Relaxed structures from a DFT study of W(CO)6 adsorbed on Si0.5Ge0.5(100), with OH on each dimer's Si and H on its Ge, on alternate sides of the row

They can include metastable forms and reference structures, such as a clean host or a free molecule. Learned potentials proposed many of the starting structures, and made any amorphous part.

A slab (C6Ge28H24O10Si28W), relaxed in r2SCAN+rVV10 with the first 32 atoms held:
97
Lattice="11.0667 0 0 0 11.0667 0 0 0 32" pbc="T T F"
H 3.598 0.842 5.015
H 9.121 0.841 5.006
H 4.704 1.916 5.021
H 10.257 1.954 5.036
H 0.807 3.582 5.037
H 6.372 3.599 5.017
H 1.93 4.685 5.029
H 7.483 4.721 5.046
H 9.133 6.326 5.044
H 3.584 6.371 5
H 4.724 7.489 5.036
H 10.237 7.505 5.044
H 0.831 9.102 5.049
H 6.342 9.119 5.042
H 1.928 10.234 5.017
H 7.467 10.225 5.018
Ge 2.767 0 5.959
Ge 8.3 0 5.959
Si 0 2.767 5.959
Ge 5.533 2.767 5.959
Ge 2.767 5.533 5.959
Si 8.3 5.533 5.959
Si 0 8.3 5.959
Si 5.533 8.3 5.959
Si 1.383 1.383 7.343
Ge 6.917 1.383 7.343
Si 4.15 4.15 7.343
Ge 9.683 4.15 7.343
Si 1.383 6.917 7.343
Si 6.917 6.917 7.343
Ge 4.15 9.683 7.343
Ge 9.683 9.683 7.343
Si 2.721 2.808 8.673
Si 0.045 5.519 8.704
Ge 5.538 5.53 8.721
Ge 2.756 8.275 8.739
Si 8.257 8.306 8.69
Si 5.549 11.05 8.715
Ge 0.001 0.041 8.763
Ge 8.334 2.736 8.785
Ge 4.116 1.388 9.985
Ge 9.662 6.907 9.997
Si 1.363 4.131 10.129
Si 6.935 4.155 10.061
Si 1.401 9.695 10.06
Si 9.711 1.39 10.226
Ge 4.167 6.919 10.214
Ge 6.912 9.677 10.169
Ge 5.531 2.775 11.372
Si 8.283 5.531 11.362
Ge 11.056 8.329 11.38
Si 2.78 11.049 11.359
Si 0.029 2.761 11.565
Ge 2.727 5.496 11.601
Si 5.543 8.31 11.627
Ge 8.335 0.002 11.651
Si 1.448 1.286 12.798
Si 6.979 6.838 12.828
Si 4.095 9.762 12.845
Ge 4.217 4.095 12.941
Ge 9.633 4.216 12.858
Ge 1.296 6.973 12.931
Si 9.78 9.62 12.932
Ge 6.815 1.44 12.95
Si 4.969 0.458 14.134
Ge 3.241 2.191 14.115
Si 6.035 5.102 14.13
Si 10.539 6.014 14.137
Ge 8.813 7.752 14.081
Ge 2.275 8.866 14.119
Si 0.527 10.597 14.087
Ge 7.755 3.341 14.163
O 8.286 0.033 15.314
H 8.378 8.084 15.52
O 0.152 -0.001 15.646
H 2.811 2.504 15.566
H 8.16 3.003 15.61
O 5.525 5.525 15.644
H 2.668 8.532 15.569
O 10.86 5.491 15.674
O 5.267 11.036 15.701
H 0.718 0.686 16.011
H 6 6.207 16.128
H 0.106 6.155 16.296
H 5.133 0.639 16.377
C 8.351 10.717 16.387
O 10.848 8.133 17.398
O 6.425 7.724 17.642
C 10.007 8.828 17.749
C 7.156 8.568 17.9
W 8.48 10.064 18.318
C 9.857 0.486 18.635
C 6.905 0.234 18.734
O 10.642 1.304 18.768
O 6.002 0.919 18.894
C 8.623 9.46 20.273
O 8.702 9.131 21.365

A slab (C6Ge28H24O10Si28W), relaxed in r2SCAN+rVV10 with the first 32 atoms held:
97
Lattice="11.0667 0 0 0 11.0667 0 0 0 32" pbc="T T F"
H 3.598 0.842 5.015
H 9.121 0.841 5.006
H 4.704 1.916 5.021
H 10.257 1.954 5.036
H 0.807 3.582 5.037
H 6.372 3.599 5.017
H 1.93 4.685 5.029
H 7.483 4.721 5.046
H 9.133 6.326 5.044
H 3.584 6.371 5
H 4.724 7.489 5.036
H 10.237 7.505 5.044
H 0.831 9.102 5.049
H 6.342 9.119 5.042
H 1.928 10.234 5.017
H 7.467 10.225 5.018
Ge 2.767 0 5.959
Ge 8.3 0 5.959
Si 0 2.767 5.959
Ge 5.533 2.767 5.959
Ge 2.767 5.533 5.959
Si 8.3 5.533 5.959
Si 0 8.3 5.959
Si 5.533 8.3 5.959
Si 1.383 1.383 7.343
Ge 6.917 1.383 7.343
Si 4.15 4.15 7.343
Ge 9.683 4.15 7.343
Si 1.383 6.917 7.343
Si 6.917 6.917 7.343
Ge 4.15 9.683 7.343
Ge 9.683 9.683 7.343
Si 2.724 2.81 8.676
Si 0.049 5.517 8.703
Ge 5.535 5.529 8.722
Ge 2.755 8.274 8.741
Si 8.256 8.306 8.688
Si 5.545 11.052 8.716
Ge 0.002 0.04 8.761
Ge 8.334 2.737 8.784
Ge 4.116 1.391 9.994
Ge 9.665 6.906 9.987
Si 1.371 4.138 10.134
Si 6.937 4.157 10.059
Si 1.397 9.691 10.06
Si 9.717 1.395 10.221
Ge 4.157 6.911 10.219
Ge 6.902 9.67 10.165
Ge 5.541 2.779 11.382
Si 8.285 5.538 11.352
Ge 11.052 8.321 11.379
Si 2.769 11.049 11.357
Si 0.037 2.768 11.56
Ge 2.727 5.496 11.63
Si 5.531 8.303 11.628
Ge 8.34 11.061 11.628
Si 1.445 1.29 12.801
Ge 9.648 4.237 12.843
Si 6.988 6.845 12.824
Si 4.078 9.757 12.838
Ge 6.834 1.42 12.94
Si 9.769 9.617 12.913
Ge 4.236 4.094 12.968
Ge 1.29 6.993 12.954
Si 5 0.424 14.118
Ge 3.268 2.159 14.1
Ge 7.792 3.313 14.145
Si 6.1 5.085 14.131
Ge 8.789 7.786 14.11
Ge 2.246 8.906 14.136
Si 0.475 10.625 14.087
Si 10.523 6.047 14.152
O 2.789 5.634 15.395
H 2.823 2.475 15.54
H 8.352 8.139 15.544
O 11.026 0.002 15.595
H 8.204 2.995 15.597
H 2.654 8.573 15.581
O 5.339 10.942 15.643
O 5.82 5.533 15.714
O 10.918 5.613 15.711
H 5.872 6.477 15.894
H 0.481 0.634 16.099
H 10.182 5.302 16.247
H 5.661 0.531 16.27
C 2.849 5.209 16.452
O 5.347 2.556 17.284
O 0.881 2.214 17.632
C 4.516 3.24 17.679
C 1.65 3.021 17.904
W 3.023 4.462 18.347
C 4.426 5.918 18.694
O 5.218 6.729 18.842
C 1.5 5.705 18.941
O 0.64 6.389 19.251
C 3.234 3.743 20.256
O 3.354 3.346 21.32

A slab (C6Ge28H24O10Si28W), relaxed in r2SCAN+rVV10 with the first 32 atoms held:
97
Lattice="11.0667 0 0 0 11.0667 0 0 0 32" pbc="T T F"
H 3.598 0.842 5.015
H 9.121 0.841 5.006
H 4.704 1.916 5.021
H 10.257 1.954 5.036
H 0.807 3.582 5.037
H 6.372 3.599 5.017
H 1.93 4.685 5.029
H 7.483 4.721 5.046
H 9.133 6.326 5.044
H 3.584 6.371 5
H 4.724 7.489 5.036
H 10.237 7.505 5.044
H 0.831 9.102 5.049
H 6.342 9.119 5.042
H 1.928 10.234 5.017
H 7.467 10.225 5.018
Ge 2.767 0 5.959
Ge 8.3 0 5.959
Si 0 2.767 5.959
Ge 5.533 2.767 5.959
Ge 2.767 5.533 5.959
Si 8.3 5.533 5.959
Si 0 8.3 5.959
Si 5.533 8.3 5.959
Si 1.383 1.383 7.343
Ge 6.917 1.383 7.343
Si 4.15 4.15 7.343
Ge 9.683 4.15 7.343
Si 1.383 6.917 7.343
Si 6.917 6.917 7.343
Ge 4.15 9.683 7.343
Ge 9.683 9.683 7.343
Si 2.724 2.81 8.677
Si 0.049 5.517 8.703
Ge 5.535 5.53 8.722
Ge 2.754 8.275 8.74
Si 8.255 8.306 8.688
Si 5.545 11.053 8.716
Ge 0.001 0.041 8.761
Ge 8.334 2.738 8.784
Ge 4.116 1.391 9.994
Ge 9.663 6.905 9.987
Si 1.37 4.139 10.133
Si 6.936 4.157 10.06
Si 1.397 9.693 10.059
Si 9.716 1.396 10.222
Ge 4.157 6.912 10.219
Ge 6.901 9.67 10.166
Ge 5.54 2.779 11.381
Si 8.284 5.539 11.355
Ge 11.05 8.322 11.376
Si 2.768 11.05 11.358
Si 0.035 2.77 11.56
Ge 2.726 5.497 11.629
Si 5.529 8.304 11.63
Ge 8.338 11.061 11.628
Si 1.443 1.293 12.8
Ge 9.647 4.238 12.845
Si 6.986 6.845 12.828
Si 4.076 9.759 12.841
Ge 6.832 1.421 12.941
Si 9.768 9.617 12.911
Ge 4.235 4.096 12.966
Ge 1.289 6.996 12.951
Si 4.996 0.429 14.121
Ge 3.264 2.164 14.1
Ge 7.791 3.312 14.146
Si 6.099 5.083 14.134
Ge 8.788 7.788 14.11
Ge 2.241 8.909 14.136
Si 0.471 10.628 14.085
Si 10.523 6.051 14.15
O 2.815 5.663 15.357
H 2.82 2.481 15.54
H 8.354 8.142 15.544
O 11.023 0.005 15.593
H 8.201 2.993 15.599
H 2.646 8.575 15.582
O 5.329 10.952 15.65
O 5.827 5.521 15.721
O 10.924 5.622 15.71
H 5.815 6.468 15.894
H 0.441 0.685 16.07
H 5.622 0.546 16.285
H 10.184 5.346 16.26
C 2.83 5.252 16.422
O 5.231 2.557 17.396
O 0.73 2.346 17.526
C 4.399 3.263 17.747
C 1.513 3.127 17.831
W 2.906 4.53 18.33
C 4.323 5.959 18.73
C 1.389 5.822 18.828
O 5.12 6.758 18.909
O 0.532 6.533 19.079
C 2.995 3.83 20.256
O 3.044 3.443 21.33

A slab (C6Ge28H24O10Si28W), relaxed in r2SCAN+rVV10 with the first 32 atoms held:
97
Lattice="11.0667 0 0 0 11.0667 0 0 0 32" pbc="T T F"
H 3.598 0.842 5.015
H 9.121 0.841 5.006
H 4.704 1.916 5.021
H 10.257 1.954 5.036
H 0.807 3.582 5.037
H 6.372 3.599 5.017
H 1.93 4.685 5.029
H 7.483 4.721 5.046
H 9.133 6.326 5.044
H 3.584 6.371 5
H 4.724 7.489 5.036
H 10.237 7.505 5.044
H 0.831 9.102 5.049
H 6.342 9.119 5.042
H 1.928 10.234 5.017
H 7.467 10.225 5.018
Ge 2.767 0 5.959
Ge 8.3 0 5.959
Si 0 2.767 5.959
Ge 5.533 2.767 5.959
Ge 2.767 5.533 5.959
Si 8.3 5.533 5.959
Si 0 8.3 5.959
Si 5.533 8.3 5.959
Si 1.383 1.383 7.343
Ge 6.917 1.383 7.343
Si 4.15 4.15 7.343
Ge 9.683 4.15 7.343
Si 1.383 6.917 7.343
Si 6.917 6.917 7.343
Ge 4.15 9.683 7.343
Ge 9.683 9.683 7.343
Si 2.723 2.809 8.677
Si 0.049 5.516 8.703
Ge 5.537 5.529 8.723
Ge 2.755 8.274 8.74
Si 8.255 8.305 8.688
Si 5.545 11.052 8.716
Ge 0.002 0.042 8.761
Ge 8.335 2.738 8.783
Ge 4.115 1.389 9.994
Ge 9.662 6.903 9.987
Si 1.37 4.137 10.134
Si 6.94 4.157 10.062
Si 1.397 9.693 10.057
Si 9.718 1.399 10.223
Ge 4.158 6.911 10.217
Ge 6.902 9.67 10.165
Ge 5.541 2.777 11.378
Si 8.292 5.533 11.362
Ge 11.05 8.322 11.371
Si 2.769 11.046 11.36
Si 0.038 2.77 11.567
Ge 2.724 5.499 11.627
Si 5.531 8.302 11.627
Ge 8.337 11.065 11.624
Si 1.444 1.287 12.805
Si 6.981 6.837 12.823
Si 4.079 9.753 12.841
Ge 6.835 1.425 12.939
Ge 9.647 4.228 12.865
Ge 1.277 6.989 12.946
Si 9.769 9.623 12.903
Ge 4.23 4.088 12.959
Si 5.005 0.422 14.116
Ge 3.27 2.153 14.099
Si 6.08 5.082 14.129
Ge 8.781 7.796 14.095
Ge 2.244 8.896 14.129
Si 0.477 10.617 14.087
Ge 7.784 3.313 14.158
Si 10.501 6.055 14.158
O 2.724 5.553 15.332
H 2.83 2.468 15.54
H 8.354 8.142 15.538
H 8.185 2.979 15.606
H 2.643 8.556 15.577
O 5.345 10.951 15.645
O 11.025 11.041 15.599
O 5.701 5.549 15.685
O 10.786 5.586 15.732
H 6.176 6.318 16.013
H 0.459 0.626 16.1
H 5.675 0.542 16.265
C 2.795 5.155 16.398
H 10.587 6.242 16.406
O 5.303 2.559 17.362
O 0.876 2.143 17.647
C 4.464 3.248 17.727
C 1.611 2.985 17.902
W 2.94 4.477 18.32
C 4.321 5.96 18.643
C 1.371 5.713 18.763
O 5.108 6.776 18.78
O 0.473 6.4 18.941
C 3.098 3.853 20.267
O 3.186 3.513 21.355
